Relaxed structures from a DFT study of these cases:
- an O vacancy with added N near the interface of amorphous SiO2 on amorphous InGaZnO4
- an O vacancy near the interface of amorphous SiO2 on amorphous InGaZnO4

They can include metastable forms and reference structures, such as a clean host or a free molecule. Learned potentials proposed many of the starting structures, and made any amorphous part.

A periodic cell (Ga20In20NO149Si35Zn20, charge +2, net moment 1 μB), relaxed in r2SCAN:
245
Lattice="11 0 0 0 11 0 0 0 26.3236" pbc="T T T"
O 6.889 4.534 0.009
Si 9.327 10.084 0.117
O 4.747 10.261 0.102
O 7.632 9.951 0.196
O 6.72 1.878 0.39
O 9.765 0.547 0.503
O 1.575 7.456 0.508
Zn 8.833 2.146 0.596
O 4.65 3.743 0.576
Zn 0.46 5.782 0.567
Ga 6.288 0.144 0.732
O 2.182 2.478 0.745
O 2.099 10.387 0.829
In 5.404 5.793 0.912
O 9.553 6.012 0.992
O 6.609 7.488 1.155
O 10.024 9.026 1.17
In 8.608 7.579 1.828
Ga 0.967 8.725 1.867
Zn 3.038 3.849 1.97
In 1.931 0.986 2.209
O 9.074 3.224 2.184
O 1.099 4.712 2.175
O 6.072 10.789 2.507
O 4.316 5.399 2.683
Zn 4.635 9.367 2.655
Ga 10.727 3.595 2.833
O 2.754 8.443 2.838
O 0.057 7.456 3.063
O 6.031 2.825 3.164
O 0.773 10.231 3.16
O 0.496 2.015 3.354
O 3.537 10.924 3.355
O 3.181 2.532 3.486
Zn 7.891 2.471 3.467
O 8.191 8.51 3.648
Ga 5.57 4.492 3.766
Zn 0.897 5.882 3.837
Zn 3.707 6.983 3.757
Zn 7.456 10.264 3.807
O 7.019 5.632 3.893
In 5.07 1.197 4.026
O 8.585 0.802 4.21
O 5.165 8.24 4.243
Ga 2.288 9.81 4.161
O 10.415 4.512 4.486
In 10.665 0.576 4.611
In 10.011 8.116 4.721
Zn 6.865 7.41 4.818
O 2.447 6.121 4.98
Ga 2.616 2.148 5.208
In 8.428 4.924 5.292
O 6.261 10.886 5.301
O 4.789 4.54 5.437
O 1.757 0.53 5.464
O 7.356 3.132 5.558
O 2.747 9.007 5.726
O 10.493 9.81 5.7
O 8.677 6.925 5.845
Zn 5.072 9.349 5.947
O 4.301 1.809 5.982
O 0.259 7.061 6.136
Zn 10.867 3.542 6.217
In 7.869 1.153 6.317
O 10.062 1.749 6.345
O 1.871 3.495 6.325
Ga 3.185 4.926 6.284
Ga 1.985 7.519 6.53
Ga 5.66 3.49 6.74
O 6.232 7.95 6.86
O 9.485 4.667 7.219
In 2.206 10.474 7.305
O 3.259 6.426 7.414
Ga 10.062 6.496 7.428
Zn 10.079 10.126 7.5
O 6.272 1.917 7.637
O 6.605 4.957 7.599
O 4.37 10.133 7.646
O 8.2 10.387 7.585
Ga 4.715 0.946 7.83
O 4.011 3.899 7.877
Zn 5.295 6.544 7.937
Ga 7.524 8.71 7.903
O 1.703 8.578 8.199
Zn 10.45 1.682 8.33
O 0.467 0.007 8.407
O 2.907 1.247 8.385
Ga 2.421 3.049 8.402
Ga 8.024 4.062 8.453
O 8.914 7.55 8.491
O 8.607 2.248 8.637
O 0.488 6.082 8.688
O 0.576 3.214 8.825
In 2.412 6.937 9.428
O 4.574 7.568 9.514
O 5.49 0.58 9.665
Ga 7.102 1.555 9.652
Ga 10.832 4.7 9.694
O 8.932 5.091 9.829
O 7.07 8.771 9.757
O 6.674 3.394 9.901
Zn 0.888 9.594 9.946
In 4.864 9.592 9.9
Ga 8.123 6.923 10.137
Zn 4.785 3.815 10.172
O 2.953 3.05 10.274
O 3.665 5.502 10.517
O 2.815 10.166 10.688
O 10.359 10.547 10.718
In 2.441 1.152 10.806
O 6.698 6.081 11.04
In 8.511 9.708 11.012
O 8.036 0.823 11.128
O 1.416 8.006 11.055
O 0.566 5.094 11.329
Ga 4.916 6.715 11.376
In 7.754 4.216 11.527
O 9.14 7.607 11.506
Ga 9.996 1.213 11.645
Zn 2.463 4.403 11.602
O 9.434 3.054 11.701
O 0.779 1.81 11.904
O 4.758 8.625 11.917
N 5.236 2.907 12.194
In 0.13 6.981 12.395
In 2.654 9.025 12.69
O 3.215 1.185 12.809
Zn 10.882 3.896 12.762
O 7.507 9.597 12.847
O 6.266 3.505 12.852
O 4.362 6.122 13.043
O 5.686 0.288 13.084
Zn 7.651 0.593 13.24
O 9.711 0.216 13.281
Si 4.707 1.561 13.288
Ga 5.719 9.293 13.408
O 2.24 4.486 13.47
Zn 8.421 7.982 13.515
O 10.011 5.552 13.599
O 1.988 7.154 13.563
O 10.293 8.539 13.633
O 1.19 10.377 13.68
Si 3.013 5.877 13.896
In 1.497 1.554 13.996
Si 10.62 10.066 14.035
O 10.701 2.684 14.264
O 6.564 7.793 14.307
O 4.053 9.402 14.393
O 7.969 2.065 14.521
O 4.738 2.154 14.754
Si 9.387 2.573 15.185
In 6.338 3.297 15.189
O 6.351 5.264 15.203
Si 9.658 5.518 15.191
O 8.564 6.713 15.398
O 3.382 5.837 15.486
Si 6.894 6.716 15.484
O 8.952 4.1 15.604
O 10.261 10.222 15.614
O 1.964 2.036 15.882
Si 4.047 9.789 15.992
O 10.969 5.676 16.099
O 5.413 10.649 16.178
O 2.741 10.612 16.429
O 9.724 1.657 16.463
Si 9.478 0.073 16.74
O 7.879 10.839 16.661
O 4.494 3.878 16.935
O 6.502 7.284 16.934
Si 3.528 5.215 16.958
O 4.173 8.52 16.96
Si 2.395 1.077 17.075
Si 6.446 0.282 17.231
O 6.234 1.948 17.197
O 2.055 4.863 17.545
Si 0.541 5.454 17.598
Si 5.165 7.56 17.8
O 3.72 1.553 17.911
Si 4.882 2.64 17.909
O 4.312 6.199 17.988
O 1.264 0.984 18.211
O 10.006 10.688 18.205
O 0.559 6.93 18.267
O 10.571 4.467 18.447
O 6.215 10.81 18.754
Si 10.95 0.685 19.078
O 5.712 8.237 19.172
O 10.052 2.01 19.343
O 5.336 3.142 19.362
O 2.565 8.074 19.601
Si 1.115 7.351 19.714
Si 10.342 3.536 19.76
Si 5.754 9.717 19.87
O 4.229 9.975 20.346
O 3.135 4.052 20.407
O 0.374 0.011 20.466
O 0.121 8.382 20.467
O 1.294 6.011 20.591
O 0.681 3.479 20.651
Si 4.709 3.873 20.661
O 9.134 4.112 20.701
O 5.314 5.361 20.853
Si 3.287 8.778 20.88
Si 1.77 4.56 21.087
O 6.649 9.823 21.204
Si 0.591 9.679 21.337
O 4.077 7.63 21.715
O 2.136 9.459 21.778
O 4.975 2.995 21.984
Si 5.035 6.386 22.076
Si 8.836 3.947 22.285
O 6.489 6.945 22.45
O 7.547 3.015 22.523
O 1.929 4.657 22.684
O 10.783 9.826 22.701
Si 6.705 10.36 22.758
O 6.042 0.83 22.887
O 8.902 8.019 22.87
Si 6.108 2.427 22.988
O 10.174 3.395 23.006
O 8.547 5.382 23.055
O 8.287 10.579 23.073
Si 7.863 6.86 23.248
O 4.376 5.526 23.312
Si 9.405 9.475 23.41
O 6.042 9.354 23.817
Si 2.927 5.022 23.886
O 5.772 2.907 24.505
Si 10.579 3.402 24.58
O 2.36 6.318 24.698
O 0.745 2.315 24.844
O 2.975 3.67 24.799
O 7.583 6.911 24.859
O 9.691 9.46 24.994
O 2.839 9.062 25.072
O 3 0.891 25.153
O 10.913 4.893 25.181
O 9.136 3.136 25.32
Si 2.256 2.341 25.442
In 8.716 5.234 25.625
In 6.172 8.446 25.616
Si 2.76 7.543 25.681
Si 3.152 10.439 25.907
Si 5.95 3.204 26.084
O 4.315 7.248 26.151

A periodic cell (Ga20In20NO149Si35Zn20, charge +2, net moment 1 μB), relaxed in r2SCAN:
245
Lattice="11 0 0 0 11 0 0 0 26.3236" pbc="T T T"
O 6.902 4.53 0.015
Si 9.34 10.073 0.125
O 4.734 10.258 0.149
O 7.646 9.952 0.197
O 6.724 1.877 0.372
O 9.781 0.534 0.519
O 1.568 7.451 0.521
Zn 8.846 2.134 0.562
O 4.656 3.743 0.566
Zn 0.47 5.766 0.555
Ga 6.297 0.143 0.722
O 2.164 2.479 0.72
O 2.082 10.385 0.803
In 5.425 5.788 0.925
O 9.568 5.988 1.005
O 6.655 7.465 1.173
O 10.025 9.011 1.182
Zn 3.042 3.847 1.936
In 8.653 7.55 1.889
Ga 0.938 8.719 1.876
In 1.917 0.978 2.176
O 9.099 3.175 2.179
O 1.096 4.705 2.183
O 6.088 10.8 2.501
Zn 4.609 9.377 2.606
O 4.316 5.4 2.682
O 2.704 8.442 2.835
Ga 10.728 3.586 2.852
O 10.994 7.459 3.101
O 0.768 10.265 3.115
O 6.06 2.837 3.179
O 3.527 10.912 3.323
O 0.55 2.039 3.409
Zn 7.901 2.418 3.437
O 3.22 2.531 3.439
Zn 3.679 6.992 3.736
O 8.194 8.499 3.699
Ga 5.563 4.497 3.77
Zn 0.862 5.881 3.825
Zn 7.426 10.243 3.839
O 7.032 5.611 3.916
In 5.059 1.196 3.973
O 8.588 0.777 4.231
O 5.155 8.239 4.185
Ga 2.26 9.819 4.156
O 10.381 4.498 4.504
In 10.672 0.553 4.594
Zn 6.837 7.39 4.819
In 9.981 8.072 4.817
O 2.411 6.139 4.965
Ga 2.582 2.176 5.138
In 8.411 4.901 5.342
O 6.209 10.908 5.289
O 1.809 0.525 5.42
O 4.785 4.582 5.444
O 7.31 3.105 5.635
O 2.732 8.967 5.703
O 10.761 9.744 5.656
O 4.304 1.886 5.933
O 8.621 6.909 5.921
Zn 5.048 9.328 5.894
Zn 10.855 3.518 6.244
O 0.204 6.972 6.234
O 10.09 1.708 6.342
O 1.859 3.503 6.265
Ga 3.148 4.921 6.252
In 7.883 1.128 6.351
Ga 1.941 7.494 6.518
Ga 5.652 3.447 6.695
O 6.168 7.903 6.823
O 8.281 10.16 7.225
O 9.424 4.604 7.268
In 2.14 10.433 7.252
O 3.186 6.377 7.428
Zn 10.129 10.089 7.408
Ga 10.026 6.411 7.559
O 4.334 10.127 7.58
Ga 4.582 0.944 7.657
O 6.196 1.792 7.681
O 6.513 4.867 7.715
O 3.989 3.88 7.865
Zn 5.249 6.562 7.934
Ga 7.51 8.611 7.863
O 1.657 8.549 8.182
O 2.85 1.223 8.309
Zn 10.414 1.645 8.366
O 0.441 10.974 8.384
O 8.517 2.112 8.546
Ga 2.428 3.004 8.461
Ga 7.981 3.966 8.538
O 8.742 7.369 8.601
O 0.61 3.157 8.814
O 0.386 6.002 8.843
In 2.334 6.92 9.435
O 4.491 7.589 9.47
O 6.966 9.228 9.546
Ga 6.851 1.486 9.575
Zn 4.913 4.177 9.72
O 5.147 0.662 9.794
Ga 10.826 4.508 9.842
In 4.842 9.572 9.772
O 6.657 3.324 9.937
Zn 0.981 9.658 9.938
O 8.943 4.834 9.976
O 3.213 3.067 10.256
Ga 8.203 6.575 10.263
O 3.669 5.57 10.56
O 2.868 10.111 10.661
O 10.371 10.535 10.668
In 3.164 1.118 10.844
O 6.552 6.114 10.809
In 8.477 9.772 10.864
O 7.843 0.936 11.09
O 1.453 8.041 11.065
O 10.047 2.835 11.351
O 0.723 5.076 11.353
Ga 4.943 6.76 11.356
O 9.162 7.571 11.455
Zn 2.584 4.319 11.571
Ga 10.59 1.073 11.698
In 8.048 3.149 11.675
O 1.345 1.581 11.935
O 4.804 8.576 12.004
O 5.569 2.327 12.311
In 0.172 6.987 12.312
N 6.188 3.498 12.678
In 2.754 9.069 12.693
O 7.55 9.528 12.691
O 3.595 0.748 12.949
Zn 0.171 3.959 12.865
O 4.474 5.933 13.149
O 9.912 0.129 13.22
Zn 7.872 0.451 13.231
Zn 8.498 7.95 13.382
O 2.329 4.433 13.468
O 2.087 7.138 13.531
Ga 5.807 9.212 13.522
Si 4.96 1.342 13.579
O 10.175 5.578 13.579
O 10.371 8.469 13.609
O 5.996 0.132 13.748
O 8.303 2.272 13.793
O 1.311 10.267 13.775
Si 3.009 5.864 13.906
In 1.773 1.419 14.017
O 10.931 2.595 14.14
Si 10.728 9.968 14.06
O 6.744 7.771 14.338
In 5.301 4.269 14.525
O 4.107 9.249 14.504
O 4.699 2.335 14.772
Si 9.477 2.596 14.888
Si 9.802 5.529 15.171
O 9.166 4.08 15.464
O 3.506 5.682 15.479
O 8.75 6.741 15.476
O 6.57 5.336 15.557
Si 7.105 6.817 15.626
O 10.254 10.117 15.597
O 2.049 1.99 15.9
O 9.567 1.587 16.136
O 0.126 5.7 16.073
Si 4.04 9.7 16.089
O 5.344 10.602 16.341
O 2.726 10.549 16.477
Si 9.424 0.053 16.624
O 7.843 10.734 16.587
O 4.478 3.828 16.931
O 6.631 7.518 16.994
Si 2.451 1.04 17.12
Si 3.6 5.189 17.052
O 4.154 8.441 17.078
Si 6.473 0.221 17.296
O 6.295 1.84 17.324
O 2.116 4.968 17.627
Si 0.585 5.526 17.611
O 3.766 1.531 17.943
Si 4.97 2.596 17.889
Si 5.263 7.565 17.869
O 4.502 6.141 17.989
O 9.977 10.792 18.106
O 1.286 0.998 18.224
O 0.567 7.005 18.266
O 10.6 4.545 18.438
O 6.369 10.679 18.816
Si 10.922 0.737 19.023
O 10.055 2.085 19.253
O 5.336 3.2 19.341
O 5.737 8.161 19.299
O 2.578 8.088 19.628
Si 10.348 3.59 19.73
Si 1.116 7.39 19.728
Si 5.818 9.666 19.944
O 0.272 0.047 20.428
O 3.134 4.097 20.41
O 4.283 9.975 20.366
O 0.12 8.419 20.474
O 0.678 3.506 20.636
Si 4.713 3.91 20.643
O 1.269 6.036 20.588
O 9.138 4.147 20.677
O 5.303 5.405 20.867
Si 3.291 8.819 20.897
Si 1.764 4.589 21.085
Si 0.568 9.741 21.316
O 6.678 9.78 21.297
O 2.126 9.562 21.733
O 4.038 7.664 21.771
O 4.98 3.023 21.966
Si 5.017 6.419 22.094
Si 8.836 3.973 22.258
O 7.551 3.034 22.5
O 6.468 6.986 22.484
O 1.919 4.689 22.685
O 10.772 9.87 22.692
Si 6.706 10.379 22.822
O 6.043 0.853 22.883
O 8.895 8.05 22.875
Si 6.111 2.452 22.966
O 10.171 3.418 22.984
O 8.544 5.407 23.026
Si 7.863 6.88 23.244
O 8.282 10.607 23.162
O 4.374 5.538 23.325
Si 9.414 9.496 23.429
Si 2.928 5.022 23.888
O 6.018 9.405 23.895
O 5.785 2.933 24.489
Si 10.579 3.407 24.555
O 2.373 6.297 24.739
O 0.742 2.312 24.812
O 2.979 3.652 24.776
O 7.602 6.913 24.86
O 9.73 9.449 25.008
O 3.006 0.881 25.14
O 2.853 9.046 25.076
O 10.914 4.893 25.169
O 9.138 3.138 25.299
Si 2.252 2.33 25.417
In 8.725 5.239 25.626
In 6.202 8.428 25.646
Si 2.768 7.535 25.707
Si 3.153 10.431 25.902
Si 5.957 3.208 26.07
O 4.323 7.254 26.195

A periodic cell (Ga20In20NO149Si35Zn20, charge +2, net moment 1 μB), relaxed in r2SCAN:
245
Lattice="11 0 0 0 11 0 0 0 26.3236" pbc="T T T"
Si 9.34 10.094 0.124
O 4.762 10.289 0.099
O 7.647 9.977 0.202
O 6.729 1.904 0.366
O 9.785 0.556 0.51
O 1.576 7.481 0.519
Zn 8.85 2.156 0.565
O 4.66 3.764 0.554
Zn 0.478 5.792 0.56
Ga 6.301 0.172 0.724
O 2.178 2.513 0.719
O 2.116 10.424 0.809
In 5.428 5.807 0.915
O 9.573 6.011 1.007
O 6.664 7.479 1.165
O 10.028 9.03 1.177
Zn 3.05 3.874 1.947
In 8.656 7.569 1.899
Ga 0.942 8.734 1.887
In 1.929 1.011 2.181
O 9.09 3.206 2.174
O 1.101 4.736 2.184
O 6.082 10.818 2.499
Zn 4.62 9.399 2.641
O 4.336 5.42 2.687
Ga 10.723 3.619 2.843
O 2.718 8.463 2.838
O 10.997 7.485 3.108
O 0.771 10.278 3.123
O 6.055 2.862 3.179
O 3.533 10.937 3.338
O 0.536 2.061 3.383
Zn 7.9 2.456 3.446
O 3.212 2.55 3.442
Zn 3.687 7.008 3.745
O 8.193 8.517 3.71
Ga 5.581 4.523 3.79
Zn 0.867 5.904 3.84
Zn 7.425 10.265 3.839
O 7.048 5.64 3.943
In 5.061 1.225 3.993
O 8.586 0.802 4.227
O 5.155 8.26 4.214
Ga 2.268 9.842 4.158
O 10.375 4.538 4.488
In 10.675 0.582 4.59
In 9.988 8.112 4.824
Zn 6.838 7.413 4.85
O 2.424 6.16 4.97
Ga 2.577 2.204 5.149
O 6.214 10.925 5.291
O 1.793 0.553 5.423
In 8.412 4.924 5.381
O 4.811 4.611 5.469
O 7.308 3.128 5.625
O 2.701 9.001 5.714
O 10.693 9.799 5.701
O 4.286 1.904 5.941
Zn 5.052 9.346 5.925
O 8.638 6.945 5.953
O 1.867 3.547 6.249
Zn 10.878 3.566 6.214
O 0.213 7.011 6.226
In 7.895 1.159 6.338
O 10.115 1.754 6.32
Ga 3.166 4.943 6.266
Ga 1.948 7.517 6.527
Ga 5.667 3.493 6.745
O 6.162 7.899 6.852
O 9.479 4.635 7.27
O 8.214 10.209 7.32
In 2.088 10.471 7.261
O 3.193 6.407 7.43
Ga 10.012 6.464 7.541
Zn 10.066 10.145 7.459
O 4.299 10.155 7.575
Ga 4.543 0.975 7.661
O 6.182 1.8 7.655
O 6.587 4.867 7.746
O 4.02 3.927 7.895
Ga 7.498 8.604 7.907
Zn 5.283 6.529 7.99
O 1.658 8.588 8.201
O 2.81 1.269 8.32
Zn 10.444 1.716 8.338
O 0.396 0.006 8.44
O 8.528 2.123 8.472
Ga 2.481 3.071 8.523
Ga 8.029 3.961 8.603
O 8.755 7.383 8.642
O 0.644 3.207 8.837
O 0.432 6.107 8.822
Ga 6.857 1.444 9.448
In 2.377 6.938 9.434
O 4.468 7.604 9.478
O 6.912 9.104 9.607
O 5.095 0.695 9.744
Ga 10.892 4.627 9.754
In 4.823 9.599 9.76
O 9.033 4.853 9.949
Zn 0.945 9.59 9.925
O 6.737 3.265 10.013
Zn 5.005 4.192 10.027
O 3.204 3.092 10.319
Ga 8.179 6.512 10.279
O 3.634 5.596 10.636
O 6.472 6.065 10.707
O 2.819 10.099 10.658
In 3.104 1.114 10.798
O 10.34 10.331 10.765
O 7.741 0.693 10.896
In 8.395 9.657 10.957
O 1.448 7.978 11.092
O 9.829 2.586 11.426
O 0.721 4.964 11.387
Ga 4.924 6.823 11.353
O 9.095 7.469 11.542
Ga 10.546 0.887 11.724
Zn 2.617 4.325 11.711
In 7.833 2.608 11.848
O 1.27 1.502 11.912
O 4.822 8.681 11.943
In 0.147 6.921 12.328
O 5.123 3.615 12.379
N 5.806 2.476 12.502
Zn 10.839 3.788 12.651
In 2.733 9.049 12.651
O 3.609 0.86 12.898
O 7.615 9.447 12.868
O 4.463 6.307 13.181
O 9.933 0.035 13.34
Zn 8.492 7.818 13.504
Ga 5.775 9.146 13.517
Si 5.005 1.3 13.595
O 2.674 4.51 13.64
O 10.167 5.46 13.554
O 1.978 7.198 13.609
O 5.994 0.056 13.709
O 10.383 8.373 13.683
Zn 7.953 0.166 13.809
O 1.332 10.21 13.817
In 1.745 1.369 13.978
O 8.289 2.087 13.978
Si 3.067 6.084 13.976
O 10.943 2.6 14.124
Si 10.768 9.858 14.139
O 6.621 7.738 14.408
O 4.074 9.257 14.489
In 4.817 4.147 14.551
O 4.728 2.158 14.894
Si 9.539 2.525 14.953
O 6.509 5.084 15.004
Si 9.766 5.438 15.131
O 8.611 6.582 15.323
O 9.185 3.994 15.523
Si 6.947 6.538 15.455
O 3.519 5.903 15.584
O 10.291 10.011 15.685
O 2.025 1.894 15.873
O 0.027 5.757 16.076
Si 4.077 9.67 16.081
O 9.771 1.531 16.197
O 5.373 10.601 16.308
O 7.873 10.838 16.45
O 2.766 10.475 16.556
Si 9.484 0.015 16.666
O 4.406 3.892 16.894
O 6.536 6.957 16.956
O 4.3 8.391 17.021
Si 2.434 0.983 17.119
Si 3.509 5.257 17.108
Si 6.492 0.259 17.242
O 6.265 1.869 17.306
O 2.014 4.945 17.588
Si 0.498 5.553 17.603
Si 4.928 2.628 17.846
O 3.726 1.566 17.922
Si 5.287 7.434 17.867
O 1.254 0.92 18.211
O 4.331 6.151 18.161
O 9.91 10.762 18.187
O 0.533 7.028 18.262
O 10.522 4.576 18.439
O 6.482 10.665 18.744
Si 10.902 0.729 19.052
O 10.061 2.097 19.245
O 5.896 8.134 19.194
O 5.302 3.249 19.284
O 2.578 8.109 19.568
Si 10.327 3.606 19.73
Si 1.119 7.415 19.71
Si 5.905 9.638 19.857
O 4.351 9.935 20.214
O 3.135 4.12 20.42
O 0.258 0.083 20.476
O 0.149 8.456 20.472
O 0.674 3.543 20.611
Si 4.717 3.925 20.624
O 1.283 6.066 20.571
O 9.123 4.146 20.687
Si 3.332 8.836 20.812
O 5.334 5.406 20.853
Si 1.759 4.618 21.08
O 6.71 9.774 21.24
Si 0.615 9.764 21.325
O 4.078 7.683 21.69
O 2.199 9.617 21.66
O 5.003 3.012 21.924
Si 5.036 6.434 22.066
Si 8.839 3.986 22.274
O 7.559 3.047 22.522
O 6.484 6.994 22.471
O 1.9 4.721 22.68
O 10.858 9.833 22.729
O 6.081 0.847 22.835
Si 6.763 10.379 22.767
O 8.923 8.057 22.861
Si 6.117 2.446 22.951
O 10.182 3.438 22.987
O 8.553 5.424 23.032
O 8.348 10.62 23.067
Si 7.877 6.902 23.241
O 4.36 5.567 23.287
Si 9.454 9.502 23.412
Si 2.919 5.059 23.875
O 6.105 9.404 23.855
O 5.76 2.909 24.472
Si 10.59 3.434 24.56
O 2.377 6.341 24.723
O 0.752 2.341 24.814
O 2.979 3.693 24.767
O 7.616 6.944 24.855
O 9.713 9.475 25
O 3.016 0.919 25.132
O 2.857 9.082 25.071
O 10.925 4.922 25.169
O 9.15 3.165 25.305
Si 2.263 2.366 25.417
In 8.731 5.266 25.628
In 6.215 8.462 25.64
Si 2.775 7.57 25.702
Si 3.17 10.468 25.895
Si 5.953 3.223 26.048
O 4.331 7.282 26.183
O 6.89 4.556 26.285

A periodic cell (Ga20In20NO149Si35Zn20, charge +3, net moment 2 μB), relaxed in r2SCAN:
245
Lattice="11 0 0 0 11 0 0 0 26.3236" pbc="T T T"
Si 9.342 10.066 0.133
O 7.648 9.916 0.217
O 4.733 10.227 0.155
O 6.737 1.851 0.383
O 1.572 7.436 0.499
O 9.776 0.515 0.575
Zn 8.851 2.116 0.561
O 4.662 3.693 0.563
Zn 0.459 5.768 0.559
Ga 6.301 0.118 0.724
O 2.169 2.452 0.733
O 2.075 10.355 0.81
In 5.395 5.751 0.877
O 9.549 5.982 1.001
O 6.56 7.471 1.181
O 10.031 8.982 1.165
In 8.576 7.558 1.787
Ga 0.965 8.707 1.84
Zn 3.043 3.816 1.943
O 9.093 3.212 2.15
In 1.924 0.955 2.186
O 1.113 4.687 2.161
O 6.091 10.78 2.505
Zn 4.649 9.344 2.6
O 4.315 5.37 2.663
Ga 10.743 3.57 2.81
O 2.775 8.418 2.806
O 0.095 7.431 3.054
O 0.782 10.209 3.144
O 6.052 2.804 3.176
O 3.543 10.902 3.324
O 0.515 2 3.353
Zn 7.901 2.41 3.379
O 3.204 2.516 3.473
O 8.195 8.479 3.627
Ga 5.564 4.472 3.748
Zn 3.724 6.964 3.724
Zn 0.923 5.854 3.805
Zn 7.471 10.237 3.794
O 7.022 5.6 3.874
In 5.073 1.168 3.996
Ga 2.305 9.771 4.12
O 8.588 0.792 4.194
O 5.176 8.225 4.221
O 10.433 4.473 4.476
In 10.671 0.553 4.586
In 10.016 8.07 4.686
Zn 6.872 7.382 4.781
O 2.457 6.112 4.969
Ga 2.621 2.133 5.183
In 8.451 4.88 5.232
O 6.272 10.872 5.291
O 1.763 0.521 5.446
O 4.794 4.535 5.43
O 7.345 3.123 5.608
O 10.477 9.78 5.646
O 2.755 8.991 5.701
O 8.684 6.877 5.822
Zn 5.088 9.332 5.914
O 4.321 1.808 5.965
O 0.261 7.048 6.133
Zn 10.857 3.494 6.209
In 7.861 1.121 6.302
O 1.869 3.47 6.319
Ga 3.178 4.903 6.26
O 10.047 1.706 6.351
Ga 1.996 7.497 6.493
Ga 5.681 3.437 6.679
O 6.24 7.931 6.843
O 9.458 4.627 7.206
In 2.208 10.454 7.262
O 3.269 6.399 7.403
Ga 10.046 6.457 7.396
Zn 10.072 10.104 7.433
O 4.393 10.108 7.628
O 8.199 10.353 7.588
O 6.266 1.877 7.659
O 6.523 4.896 7.693
Ga 4.7 0.928 7.801
O 3.978 3.846 7.851
Zn 5.287 6.563 7.894
Ga 7.526 8.674 7.904
O 1.734 8.56 8.173
Zn 10.421 1.634 8.345
O 2.905 1.202 8.359
Ga 2.379 2.977 8.392
Ga 8.016 4.02 8.439
O 0.454 10.963 8.357
O 8.88 7.476 8.483
O 8.585 2.22 8.673
O 0.464 6.047 8.67
O 0.56 3.165 8.832
In 2.379 6.917 9.392
O 4.596 7.56 9.528
O 5.417 0.583 9.713
Ga 7.062 1.522 9.673
Zn 4.792 4.011 9.698
Ga 10.828 4.662 9.687
O 8.922 5.008 9.848
O 7.079 8.77 9.761
In 4.883 9.574 9.839
Zn 0.946 9.644 9.887
O 6.604 3.348 9.952
Ga 8.151 6.839 10.14
O 3.06 3.043 10.238
O 3.654 5.505 10.444
O 2.849 10.166 10.673
O 10.433 10.579 10.718
In 2.741 1.173 10.911
In 8.613 9.676 10.918
O 1.425 8.021 11.009
O 8.024 0.77 11.128
O 6.714 6.043 11.061
O 0.623 5.069 11.291
Ga 4.919 6.671 11.333
O 9.226 7.539 11.448
In 7.761 4.102 11.55
Zn 2.541 4.361 11.575
Ga 10.128 1.202 11.665
O 9.517 3.004 11.694
O 0.943 1.782 11.924
O 4.715 8.608 11.984
O 5.01 3.313 12.246
In 0.191 6.944 12.345
In 2.601 9.054 12.601
N 6.105 3.263 12.782
Zn 10.976 3.893 12.76
O 7.726 9.452 12.771
O 3.344 0.979 12.947
O 4.386 6.08 12.997
Zn 7.724 0.582 13.175
Ga 5.985 9.107 13.224
O 9.768 0.21 13.286
O 5.826 10.982 13.285
O 2.227 4.519 13.434
O 2.061 7.198 13.538
Zn 8.549 7.822 13.481
O 10.078 5.541 13.579
O 10.374 8.494 13.607
O 1.205 10.335 13.715
Si 3.042 5.882 13.865
Si 4.503 0.573 14.004
In 1.507 1.5 14.001
Si 10.629 10.02 14.045
O 10.75 2.673 14.251
O 6.526 7.718 14.282
O 7.993 2.078 14.468
O 3.898 10.117 14.658
O 4.813 1.772 14.972
O 6.418 5.136 15.045
Si 9.414 2.571 15.152
In 6.257 3.162 15.166
Si 9.702 5.504 15.167
O 8.555 6.678 15.295
O 3.424 5.812 15.447
Si 6.88 6.599 15.415
O 9.021 4.092 15.596
O 10.21 10.16 15.611
O 2.086 1.836 15.883
O 10.979 5.737 16.1
Si 3.985 9.886 16.313
O 9.761 1.64 16.413
O 5.386 10.601 16.632
Si 9.505 0.072 16.744
O 4.165 8.363 16.733
O 7.896 10.876 16.743
O 4.544 3.882 16.874
Si 3.533 5.2 16.929
O 6.481 7.11 16.881
O 2.713 10.542 17.021
Si 2.392 1.132 17.277
O 6.284 1.986 17.302
Si 6.535 0.338 17.455
O 2.055 4.817 17.48
Si 0.561 5.467 17.591
Si 5.158 7.521 17.722
O 3.722 1.69 18.05
Si 4.928 2.718 17.959
O 4.278 6.185 17.988
O 10.096 10.744 18.196
O 1.207 1.299 18.336
O 0.652 6.934 18.263
O 10.561 4.505 18.434
O 5.716 8.338 19.01
O 6.428 10.925 19.004
Si 10.906 0.8 19.133
O 9.931 2.072 19.393
O 5.395 3.31 19.364
O 2.63 8.08 19.628
Si 1.168 7.375 19.721
Si 10.306 3.599 19.765
Si 5.815 9.716 19.909
O 4.282 9.998 20.34
O 3.14 4.091 20.404
O 0.168 8.436 20.423
O 0.339 0.083 20.495
O 0.67 3.512 20.616
O 1.302 6.046 20.624
Si 4.716 3.96 20.679
O 9.135 4.22 20.722
O 5.291 5.455 20.889
Si 3.316 8.83 20.9
Si 1.765 4.576 21.084
Si 0.599 9.729 21.321
O 6.653 9.65 21.279
O 2.153 9.547 21.748
O 4.094 7.71 21.786
O 4.99 3.044 21.973
Si 5.02 6.439 22.142
Si 8.839 3.973 22.296
O 7.559 3.025 22.509
O 6.476 6.961 22.562
O 1.918 4.627 22.684
O 10.791 9.818 22.69
O 6.058 0.824 22.759
Si 6.709 10.339 22.773
Si 6.119 2.416 22.944
O 8.915 8.016 22.902
O 10.184 3.403 22.989
O 8.541 5.38 23.122
O 8.288 10.572 23.087
O 4.349 5.54 23.338
Si 7.876 6.869 23.31
Si 9.421 9.48 23.418
Si 2.903 5.006 23.89
O 6.018 9.427 23.895
O 5.778 2.831 24.483
Si 10.591 3.373 24.561
O 2.32 6.298 24.694
O 0.752 2.279 24.817
O 2.972 3.653 24.802
O 7.624 6.934 24.924
O 9.726 9.493 24.998
O 2.848 9.039 25.063
O 3.017 0.867 25.157
O 10.919 4.853 25.192
O 9.142 3.094 25.289
Si 2.259 2.314 25.43
In 8.731 5.194 25.624
In 6.157 8.423 25.632
Si 2.75 7.518 25.666
Si 3.151 10.411 25.906
Si 5.957 3.162 26.054
O 4.306 7.207 26.125
O 6.882 4.506 26.282
